Relaxed structures: Fm-3m Al(111) on Cmcm La3TaO7(100)

17 cells of Al(111) on 2 of La3TaO7(100), with [2-31] along [010]; the film is strained by +2.1% and −1.9% in the plane and +0.1% along its normal. The learned potential PET-MAD placed the film on the substrate, for up to three pairs of terminations. DFT then relaxed up to 6 Å on each side of the interface, with the rest of the substrate held and the rest of the film rigid, and the same atoms of each slab alone.

The interface (Al102La48O112Ta16), relaxed in r2SCAN+rVV10:
278
Lattice="7.5291 0 0 0 15.4979 0 0 0 50.4" pbc="T T F"
La 6.269 1.939 7.294
La 1.255 5.812 7.291
La 6.269 9.688 7.294
La 1.255 13.561 7.291
O 4.249 1.937 7.891
O 3.27 5.81 7.894
O 4.249 9.686 7.891
O 3.27 13.559 7.894
O 1.351 0.164 8.189
O 1.344 3.712 8.185
O 6.177 4.042 8.19
O 6.182 7.585 8.182
O 1.351 7.913 8.189
O 1.344 11.461 8.185
O 6.177 11.791 8.19
O 6.182 15.334 8.182
La 3.766 -0.001 9.268
La 3.759 3.874 9.271
La 3.766 7.748 9.268
La 3.759 11.623 9.271
Ta 0.001 0.001 9.644
O 7.055 1.938 9.629
Ta 7.528 3.874 9.644
O 0.473 5.812 9.622
Ta 0.001 7.749 9.644
O 7.055 9.687 9.629
Ta 7.528 11.623 9.644
O 0.473 13.561 9.622
O 3.924 1.936 10.832
O 3.607 5.812 10.833
O 3.924 9.685 10.832
O 3.607 13.56 10.833
O 1.399 0.277 10.97
O 1.405 3.599 10.965
O 6.13 4.15 10.97
O 6.126 7.472 10.965
O 1.399 8.026 10.97
O 1.405 11.348 10.965
O 6.13 11.899 10.97
O 6.126 15.221 10.965
La 5.926 1.936 12.052
La 1.604 5.811 12.054
La 5.926 9.685 12.052
La 1.604 13.56 12.054
La 2.258 1.937 12.541
La 5.271 5.812 12.541
La 2.258 9.686 12.541
La 5.271 13.561 12.541
O 0.193 1.937 13.625
O 7.337 5.812 13.625
O 0.193 9.686 13.625
O 7.337 13.561 13.625
O 5.162 0.267 13.683
O 5.162 3.608 13.683
O 2.367 4.141 13.683
O 2.367 7.482 13.683
O 5.162 8.016 13.683
O 5.162 11.357 13.683
O 2.367 11.89 13.683
O 2.367 15.231 13.683
La 0 0 15.075
Ta 3.765 0 15.075
O 3.276 1.937 15.075
La 0 3.874 15.075
Ta 3.765 3.874 15.075
O 4.253 5.812 15.075
La 0 7.749 15.075
Ta 3.765 7.749 15.075
O 3.276 9.686 15.075
La 0 11.623 15.075
Ta 3.765 11.623 15.075
O 4.253 13.561 15.075
O 5.162 0.267 16.466
O 0.193 1.937 16.525
O 5.162 3.608 16.466
O 2.367 4.141 16.466
O 7.337 5.812 16.525
O 2.367 7.482 16.466
O 5.162 8.016 16.466
O 0.193 9.686 16.525
O 5.162 11.357 16.466
O 2.367 11.89 16.466
O 7.337 13.561 16.525
O 2.367 15.231 16.466
La 2.258 1.937 17.608
La 5.271 5.812 17.608
La 2.258 9.686 17.608
La 5.271 13.561 17.608
La 6.022 1.937 18.127
La 1.507 5.812 18.127
La 6.022 9.686 18.127
La 1.507 13.561 18.127
O 3.957 1.937 19.21
O 3.572 5.812 19.21
O 3.957 9.686 19.21
O 3.572 13.561 19.21
O 1.397 0.267 19.269
O 1.397 3.608 19.269
O 6.132 4.141 19.269
O 6.132 7.482 19.269
O 1.397 8.016 19.269
O 1.397 11.357 19.269
O 6.132 11.89 19.269
O 6.132 15.231 19.269
Ta 0 0 20.66
La 3.765 0 20.66
O 7.041 1.937 20.66
Ta 0 3.874 20.66
La 3.765 3.874 20.66
O 0.488 5.812 20.66
Ta 0 7.749 20.66
La 3.765 7.749 20.66
O 7.041 9.686 20.66
Ta 0 11.623 20.66
La 3.765 11.623 20.66
O 0.488 13.561 20.66
O 1.397 0.267 22.051
O 3.957 1.937 22.11
O 1.397 3.608 22.051
O 6.132 4.141 22.051
O 3.572 5.812 22.11
O 6.132 7.482 22.051
O 1.397 8.016 22.051
O 3.957 9.686 22.11
O 1.397 11.357 22.051
O 6.132 11.89 22.051
O 3.572 13.561 22.11
O 6.132 15.231 22.051
La 6.022 1.937 23.193
La 1.507 5.812 23.193
La 6.022 9.686 23.193
La 1.507 13.561 23.193
La 2.139 1.934 23.668
La 5.327 5.874 23.693
La 2.171 9.703 23.683
La 5.363 13.576 23.674
O 2.707 15.165 24.443
O 2.694 7.414 24.509
O 4.947 11.333 24.54
O 5.203 3.655 24.768
O 2.325 4.162 24.801
O 5.37 0.262 24.927
O 7.396 5.86 24.933
O 0.165 9.734 24.933
O 2.244 11.905 24.914
O 0.195 1.974 25.04
O 5.322 8.011 24.957
O 7.393 13.658 24.971
O 3.413 1.897 25.915
Ta 3.761 15.429 26.004
Ta 3.787 3.833 26.065
Ta 3.719 7.695 26.103
O 3.297 9.644 26.077
Ta 3.808 11.552 26.067
O 4.236 13.522 26.095
O 4.213 5.76 26.196
La 0.141 4.048 26.376
La 0.225 11.732 26.533
La 7.309 0.038 26.566
La 7.278 7.909 26.555
O 2.184 15.454 27.198
O 2.206 7.55 27.323
O 5.311 11.405 27.322
O 2.276 3.79 27.466
O 4.827 0.144 27.715
O 4.909 3.553 27.658
O 4.91 7.899 27.707
O 2.635 11.755 27.686
O 6.988 5.802 27.848
O 0.489 9.752 27.914
O 7.019 13.607 27.927
La 2.848 1.807 28.402
La 2.542 9.559 28.486
La 4.955 13.378 28.479
La 4.998 5.73 28.554
O 0.402 1.66 28.687
Al 7.418 1.577 30.31
Al 4.905 2.448 31.592
Al 7.046 4.223 31.615
Al 1.714 6.093 31.61
Al 3.931 7.917 31.647
Al 6.144 9.743 31.593
Al 0.83 11.598 31.606
Al 0.358 14.378 31.551
Al 5.261 15.243 31.62
Al 2.533 0.629 31.685
Al 2.154 3.341 31.661
Al 6.597 6.984 31.661
Al 1.247 8.829 31.696
Al 3.504 10.675 31.7
Al 5.712 12.472 31.734
Al 3.022 13.407 31.655
Al 4.342 5.149 31.783
Al 6.861 0.038 33.901
Al 4.215 0.928 33.923
Al 1.522 1.835 33.945
Al 6.427 2.736 33.913
Al 1.097 4.56 33.927
Al 5.53 8.215 33.937
Al 0.209 10.056 33.944
Al 2.419 11.87 33.949
Al 7.317 12.799 33.942
Al 1.972 14.617 33.931
Al 3.752 3.628 33.966
Al 5.991 5.474 33.967
Al 3.301 6.396 33.968
Al 0.656 7.301 33.952
Al 2.873 9.127 33.953
Al 5.095 10.942 33.962
Al 4.637 13.703 33.959
Al 0.936 0.326 36.241
Al 5.807 1.238 36.241
Al 3.15 2.149 36.241
Al 0.493 3.061 36.241
Al 5.364 3.973 36.241
Al 2.707 4.884 36.241
Al 0.05 5.796 36.241
Al 4.922 6.707 36.241
Al 2.264 7.619 36.241
Al 7.136 8.531 36.241
Al 4.479 9.442 36.241
Al 1.821 10.354 36.241
Al 6.693 11.266 36.241
Al 4.036 12.177 36.241
Al 1.379 13.089 36.241
Al 6.25 14.001 36.241
Al 3.593 14.912 36.241
Al 2.559 0.63 38.541
Al 7.431 1.542 38.541
Al 4.774 2.453 38.541
Al 2.117 3.365 38.541
Al 6.988 4.276 38.541
Al 4.331 5.188 38.541
Al 1.674 6.1 38.541
Al 6.545 7.011 38.541
Al 3.888 7.923 38.541
Al 1.231 8.835 38.541
Al 6.103 9.746 38.541
Al 3.445 10.658 38.541
Al 0.788 11.57 38.541
Al 5.66 12.481 38.541
Al 3.002 13.393 38.541
Al 0.345 14.305 38.541
Al 5.217 15.216 38.541
Al 6.823 0.03 40.834
Al 4.166 0.942 40.834
Al 1.509 1.853 40.834
Al 6.38 2.765 40.834
Al 3.723 3.677 40.834
Al 1.066 4.588 40.834
Al 5.938 5.5 40.834
Al 3.28 6.412 40.834
Al 0.623 7.323 40.834
Al 5.495 8.235 40.834
Al 2.837 9.146 40.834
Al 0.18 10.058 40.834
Al 5.052 10.97 40.834
Al 2.394 11.881 40.834
Al 7.266 12.793 40.834
Al 4.609 13.705 40.834
Al 1.951 14.616 40.834
Al 0.908 0.337 43.152
Al 5.78 1.248 43.152
Al 3.123 2.16 43.152
Al 0.466 3.071 43.152
Al 5.337 3.983 43.152
Al 2.68 4.895 43.152
Al 0.023 5.806 43.152
Al 4.894 6.718 43.152
Al 2.237 7.63 43.152
Al 7.109 8.541 43.152
Al 4.452 9.453 43.152
Al 1.794 10.364 43.152
Al 6.666 11.276 43.152
Al 4.009 12.188 43.152
Al 1.351 13.1 43.152
Al 6.223 14.011 43.152
Al 3.566 14.923 43.152

The strained slab of Fm-3m Al(111) alone (Al102), relaxed in r2SCAN+rVV10:
102
Lattice="7.5291 0 0 0 15.4979 0 0 0 25.6" pbc="T T F"
Al 2.575 0.567 7.039
Al 7.446 1.478 7.039
Al 4.789 2.39 7.039
Al 2.132 3.302 7.039
Al 7.003 4.213 7.039
Al 4.346 5.125 7.039
Al 1.689 6.037 7.039
Al 6.561 6.948 7.039
Al 3.903 7.86 7.039
Al 1.246 8.772 7.039
Al 6.118 9.683 7.039
Al 3.46 10.595 7.039
Al 0.803 11.507 7.039
Al 5.675 12.418 7.039
Al 3.018 13.33 7.039
Al 0.36 14.241 7.039
Al 5.232 15.153 7.039
Al 4.191 0.876 9.357
Al 1.534 1.788 9.357
Al 6.406 2.7 9.357
Al 3.749 3.611 9.357
Al 1.091 4.523 9.357
Al 5.963 5.435 9.357
Al 3.306 6.346 9.357
Al 0.648 7.258 9.357
Al 5.52 8.17 9.357
Al 2.863 9.081 9.357
Al 0.205 9.993 9.357
Al 5.077 10.905 9.357
Al 2.42 11.816 9.357
Al 7.292 12.728 9.357
Al 4.634 13.639 9.357
Al 1.977 14.551 9.357
Al 6.849 15.463 9.357
Al 0.917 0.283 11.65
Al 5.789 1.194 11.65
Al 3.132 2.106 11.65
Al 0.475 3.018 11.65
Al 5.346 3.929 11.65
Al 2.689 4.841 11.65
Al 0.032 5.752 11.65
Al 4.903 6.664 11.65
Al 2.246 7.576 11.65
Al 7.118 8.487 11.65
Al 4.461 9.399 11.65
Al 1.803 10.311 11.65
Al 6.675 11.222 11.65
Al 4.018 12.134 11.65
Al 1.36 13.046 11.65
Al 6.232 13.957 11.65
Al 3.575 14.869 11.65
Al 2.541 0.587 13.95
Al 7.413 1.498 13.95
Al 4.756 2.41 13.95
Al 2.098 3.321 13.95
Al 6.97 4.233 13.95
Al 4.313 5.145 13.95
Al 1.655 6.056 13.95
Al 6.527 6.968 13.95
Al 3.87 7.88 13.95
Al 1.213 8.791 13.95
Al 6.084 9.703 13.95
Al 3.427 10.614 13.95
Al 0.77 11.526 13.95
Al 5.641 12.438 13.95
Al 2.984 13.349 13.95
Al 0.327 14.261 13.95
Al 5.199 15.173 13.95
Al 4.148 0.898 16.243
Al 1.49 1.81 16.243
Al 6.362 2.722 16.243
Al 3.705 3.633 16.243
Al 1.048 4.545 16.243
Al 5.919 5.457 16.243
Al 3.262 6.368 16.243
Al 0.605 7.28 16.243
Al 5.476 8.191 16.243
Al 2.819 9.103 16.243
Al 0.162 10.015 16.243
Al 5.034 10.926 16.243
Al 2.376 11.838 16.243
Al 7.248 12.75 16.243
Al 4.591 13.661 16.243
Al 1.933 14.573 16.243
Al 6.805 15.485 16.243
Al 0.89 0.293 18.561
Al 5.762 1.205 18.561
Al 3.105 2.116 18.561
Al 0.447 3.028 18.561
Al 5.319 3.94 18.561
Al 2.662 4.851 18.561
Al 0.004 5.763 18.561
Al 4.876 6.675 18.561
Al 2.219 7.586 18.561
Al 7.091 8.498 18.561
Al 4.433 9.409 18.561
Al 1.776 10.321 18.561
Al 6.648 11.233 18.561
Al 3.99 12.144 18.561
Al 1.333 13.056 18.561
Al 6.205 13.968 18.561
Al 3.548 14.879 18.561
